Relaxed surfaces of Ti5Si2N8 (P-3m1)

Miller indices refer to the conventional cell with roughly a = 3.0 Å, c = 19.7 Å. A slab's termination, or an adsorbate's site, needn't be the most stable one. Unless it was free, the lattice is the bulk crystal's, which may come from another functional.

A (0001) slab (8 N, 2 Si and 5 Ti atoms), relaxed in RPBE:
15
Lattice="2.9635 0 0 -1.4817 2.5664 0 0 0 31.3855" pbc="T T F"
N 1.482 0.855 7.282
Si 0 1.711 7.799
N 0 1.711 9.562
Ti 1.482 0.855 10.694
N 0 0 11.945
Ti 0 1.711 13.192
N 1.482 0.855 14.45
Ti 0 0 15.693
N 0 1.711 16.935
Ti 1.482 0.855 18.193
N 0 0 19.441
Ti 0 1.711 20.692
N 1.482 0.855 21.824
Si 1.482 0.855 23.587
N 0 1.711 24.103

A (0001) slab with Cl added as an adsorbate (1 Cl, 56 N, 14 Si and 35 Ti atoms), relaxed in RPBE with the first 56 atoms held:
106
Lattice="-1.4817 7.6993 0 -7.4086 2.5664 0 0 0 31.3855" pbc="T T F"
N -1.482 0.855 6.032
N -5.927 3.422 6.032
N -2.963 3.422 6.032
N -7.409 5.988 6.032
N -4.445 5.988 6.032
N -1.482 5.988 6.032
N -5.927 8.555 6.032
Si -2.963 1.711 6.549
Si -7.409 4.277 6.549
Si -4.445 4.277 6.549
Si -1.482 4.277 6.549
Si -5.927 6.844 6.549
Si -2.963 6.844 6.549
Si -7.409 9.41 6.549
N -2.963 1.711 8.312
N -7.409 4.277 8.312
N -4.445 4.277 8.312
N -1.482 4.277 8.312
N -5.927 6.844 8.312
N -2.963 6.844 8.312
N -7.409 9.41 8.312
Ti -1.482 0.855 9.444
Ti -5.927 3.422 9.444
Ti -2.963 3.422 9.444
Ti -7.409 5.988 9.444
Ti -4.445 5.988 9.444
Ti -1.482 5.988 9.444
Ti -5.927 8.555 9.444
N 0 0 10.695
N -4.445 2.566 10.695
N -1.482 2.566 10.695
N -5.927 5.133 10.695
N -2.963 5.133 10.695
N -7.409 7.699 10.695
N -4.445 7.699 10.695
Ti -2.963 1.711 11.942
Ti -7.409 4.277 11.942
Ti -4.445 4.277 11.942
Ti -1.482 4.277 11.942
Ti -5.927 6.844 11.942
Ti -2.963 6.844 11.942
Ti -7.409 9.41 11.942
N -1.482 0.855 13.2
N -5.927 3.422 13.2
N -2.963 3.422 13.2
N -7.409 5.988 13.2
N -4.445 5.988 13.2
N -1.482 5.988 13.2
N -5.927 8.555 13.2
Ti 0 0 14.443
Ti -4.445 2.566 14.443
Ti -1.482 2.566 14.443
Ti -5.927 5.133 14.443
Ti -2.963 5.133 14.443
Ti -7.409 7.699 14.443
Ti -4.445 7.699 14.443
N -2.967 1.715 15.688
N -7.411 4.271 15.682
N -4.45 4.282 15.682
N -1.482 4.277 15.683
N -5.928 6.839 15.688
N -2.958 6.845 15.688
N -7.402 9.412 15.682
Ti -5.927 3.422 16.942
Ti -2.964 3.44 16.931
Ti -7.424 5.979 16.931
Ti -1.466 5.98 16.931
Ti -1.495 0.86 16.953
Ti -4.434 5.998 16.953
Ti -5.924 8.541 16.953
N -4.434 2.564 18.179
N -1.477 2.566 18.193
N -5.931 5.144 18.179
N -2.966 5.129 18.193
N -7.411 7.703 18.193
N -4.445 7.699 18.205
N -1.489 7.691 18.179
Ti -2.964 1.705 19.448
Ti -1.482 4.277 19.448
Ti -5.921 6.847 19.448
Ti -2.969 6.847 19.448
Ti -7.376 4.267 19.502
Ti -4.471 4.254 19.502
Ti -7.416 9.444 19.502
N -5.927 3.422 20.404
N -1.481 0.864 20.589
N -2.967 3.429 20.588
N -7.413 5.982 20.588
N -4.439 5.984 20.589
N -1.475 5.988 20.588
N -5.935 8.551 20.59
Si -1.465 0.853 22.357
Si -2.977 3.422 22.357
Si -7.402 5.977 22.357
Si -4.456 5.975 22.357
Si -1.475 6 22.357
Si -5.933 8.57 22.357
N -1.482 4.277 22.848
N -2.963 1.711 22.86
N -7.416 4.282 22.916
N -4.438 4.282 22.916
N -5.927 6.845 22.86
N -2.964 6.843 22.86
N -7.409 9.401 22.916
Si -5.927 3.422 23.42
Cl -5.927 3.422 25.491

A (0001) slab with OH added as an adsorbate (1 H, 56 N, 1 O, 14 Si and 35 Ti atoms), relaxed in RPBE with the first 56 atoms held:
107
Lattice="-1.4817 7.6993 0 -7.4086 2.5664 0 0 0 31.3855" pbc="T T F"
N -1.482 0.855 6.032
N -5.927 3.422 6.032
N -2.963 3.422 6.032
N -7.409 5.988 6.032
N -4.445 5.988 6.032
N -1.482 5.988 6.032
N -5.927 8.555 6.032
Si -2.963 1.711 6.549
Si -7.409 4.277 6.549
Si -4.445 4.277 6.549
Si -1.482 4.277 6.549
Si -5.927 6.844 6.549
Si -2.963 6.844 6.549
Si -7.409 9.41 6.549
N -2.963 1.711 8.312
N -7.409 4.277 8.312
N -4.445 4.277 8.312
N -1.482 4.277 8.312
N -5.927 6.844 8.312
N -2.963 6.844 8.312
N -7.409 9.41 8.312
Ti -1.482 0.855 9.444
Ti -5.927 3.422 9.444
Ti -2.963 3.422 9.444
Ti -7.409 5.988 9.444
Ti -4.445 5.988 9.444
Ti -1.482 5.988 9.444
Ti -5.927 8.555 9.444
N 0 0 10.695
N -4.445 2.566 10.695
N -1.482 2.566 10.695
N -5.927 5.133 10.695
N -2.963 5.133 10.695
N -7.409 7.699 10.695
N -4.445 7.699 10.695
Ti -2.963 1.711 11.942
Ti -7.409 4.277 11.942
Ti -4.445 4.277 11.942
Ti -1.482 4.277 11.942
Ti -5.927 6.844 11.942
Ti -2.963 6.844 11.942
Ti -7.409 9.41 11.942
N -1.482 0.855 13.2
N -5.927 3.422 13.2
N -2.963 3.422 13.2
N -7.409 5.988 13.2
N -4.445 5.988 13.2
N -1.482 5.988 13.2
N -5.927 8.555 13.2
Ti 0 0 14.443
Ti -4.445 2.566 14.443
Ti -1.482 2.566 14.443
Ti -5.927 5.133 14.443
Ti -2.963 5.133 14.443
Ti -7.409 7.699 14.443
Ti -4.445 7.699 14.443
N -2.958 1.712 15.688
N -7.402 4.279 15.682
N -4.449 4.281 15.688
N -1.483 4.271 15.682
N -5.931 6.848 15.682
N -2.963 6.844 15.683
N -7.41 9.405 15.688
Ti -1.466 0.848 16.931
Ti -7.408 5.988 16.942
Ti -4.446 6.006 16.931
Ti -1.496 5.979 16.931
Ti -5.924 3.408 16.952
Ti -2.976 3.427 16.952
Ti -5.916 8.564 16.952
N -0.002 0.004 18.193
N -4.444 2.567 18.204
N -1.489 2.558 18.179
N -5.915 5.13 18.18
N -2.959 5.133 18.193
N -7.412 7.71 18.179
N -4.447 7.696 18.193
Ti -2.967 1.715 19.448
Ti -2.964 6.844 19.448
Ti -7.403 9.413 19.447
Ti -7.415 4.311 19.501
Ti -4.444 4.272 19.45
Ti -1.448 4.266 19.5
Ti -5.952 6.82 19.499
N -7.408 5.988 20.404
N -1.475 0.854 20.585
N -5.933 3.417 20.589
N -2.962 3.43 20.589
N -4.448 5.995 20.587
N -1.484 5.984 20.584
N -5.92 8.552 20.585
Si -1.473 0.867 22.355
Si -5.932 3.437 22.356
Si -2.944 3.422 22.358
Si -4.46 5.99 22.357
Si -1.473 5.973 22.352
Si -5.935 8.54 22.351
N -2.961 6.843 22.846
N -2.963 1.711 22.858
N -7.407 4.263 22.913
N -4.444 4.278 22.86
N -1.489 4.286 22.921
N -5.917 6.853 22.92
N -7.407 9.408 22.861
Si -7.406 5.975 23.432
O -7.401 5.848 25.083
H -7.377 6.681 25.577

A (0001) slab (56 N, 14 Si and 35 Ti atoms), relaxed in RPBE with the first 56 atoms held:
105
Lattice="-1.4817 7.6993 0 -7.4086 2.5664 0 0 0 31.3855" pbc="T T F"
N -1.482 0.855 6.032
N -5.927 3.422 6.032
N -2.963 3.422 6.032
N -7.409 5.988 6.032
N -4.445 5.988 6.032
N -1.482 5.988 6.032
N -5.927 8.555 6.032
Si -2.963 1.711 6.549
Si -7.409 4.277 6.549
Si -4.445 4.277 6.549
Si -1.482 4.277 6.549
Si -5.927 6.844 6.549
Si -2.963 6.844 6.549
Si -7.409 9.41 6.549
N -2.963 1.711 8.312
N -7.409 4.277 8.312
N -4.445 4.277 8.312
N -1.482 4.277 8.312
N -5.927 6.844 8.312
N -2.963 6.844 8.312
N -7.409 9.41 8.312
Ti -1.482 0.855 9.444
Ti -5.927 3.422 9.444
Ti -2.963 3.422 9.444
Ti -7.409 5.988 9.444
Ti -4.445 5.988 9.444
Ti -1.482 5.988 9.444
Ti -5.927 8.555 9.444
N 0 0 10.695
N -4.445 2.566 10.695
N -1.482 2.566 10.695
N -5.927 5.133 10.695
N -2.963 5.133 10.695
N -7.409 7.699 10.695
N -4.445 7.699 10.695
Ti -2.963 1.711 11.942
Ti -7.409 4.277 11.942
Ti -4.445 4.277 11.942
Ti -1.482 4.277 11.942
Ti -5.927 6.844 11.942
Ti -2.963 6.844 11.942
Ti -7.409 9.41 11.942
N -1.482 0.855 13.2
N -5.927 3.422 13.2
N -2.963 3.422 13.2
N -7.409 5.988 13.2
N -4.445 5.988 13.2
N -1.482 5.988 13.2
N -5.927 8.555 13.2
Ti 0 0 14.443
Ti -4.445 2.566 14.443
Ti -1.482 2.566 14.443
Ti -5.927 5.133 14.443
Ti -2.963 5.133 14.443
Ti -7.409 7.699 14.443
Ti -4.445 7.699 14.443
N -2.963 1.71 15.687
N -7.409 4.276 15.687
N -4.445 4.276 15.687
N -1.482 4.276 15.687
N -5.927 6.843 15.687
N -2.963 6.843 15.687
N -7.409 9.409 15.687
Ti -1.482 0.853 16.95
Ti -5.927 3.42 16.95
Ti -2.964 3.42 16.95
Ti -7.409 5.986 16.949
Ti -4.445 5.986 16.95
Ti -1.482 5.986 16.95
Ti -5.927 8.553 16.95
N -4.445 2.564 18.195
N -1.482 2.564 18.195
N -5.927 5.131 18.195
N -2.963 5.131 18.195
N -7.409 7.697 18.195
N -4.445 7.697 18.195
N -1.482 7.697 18.195
Ti -2.964 1.708 19.448
Ti -7.409 4.274 19.448
Ti -4.445 4.274 19.448
Ti -1.482 4.275 19.448
Ti -5.927 6.841 19.448
Ti -2.964 6.841 19.449
Ti -7.408 9.408 19.448
N -1.482 0.853 20.58
N -5.927 3.419 20.58
N -2.963 3.419 20.58
N -7.409 5.986 20.58
N -4.445 5.986 20.58
N -1.482 5.985 20.58
N -5.927 8.552 20.58
Si -1.482 0.853 22.343
Si -5.927 3.419 22.343
Si -2.963 3.419 22.343
Si -7.409 5.986 22.343
Si -4.445 5.986 22.343
Si -1.482 5.986 22.343
Si -5.927 8.552 22.343
N -2.963 1.708 22.859
N -7.409 4.275 22.86
N -4.445 4.275 22.859
N -1.482 4.275 22.86
N -5.927 6.841 22.86
N -2.964 6.841 22.858
N -7.409 9.407 22.859
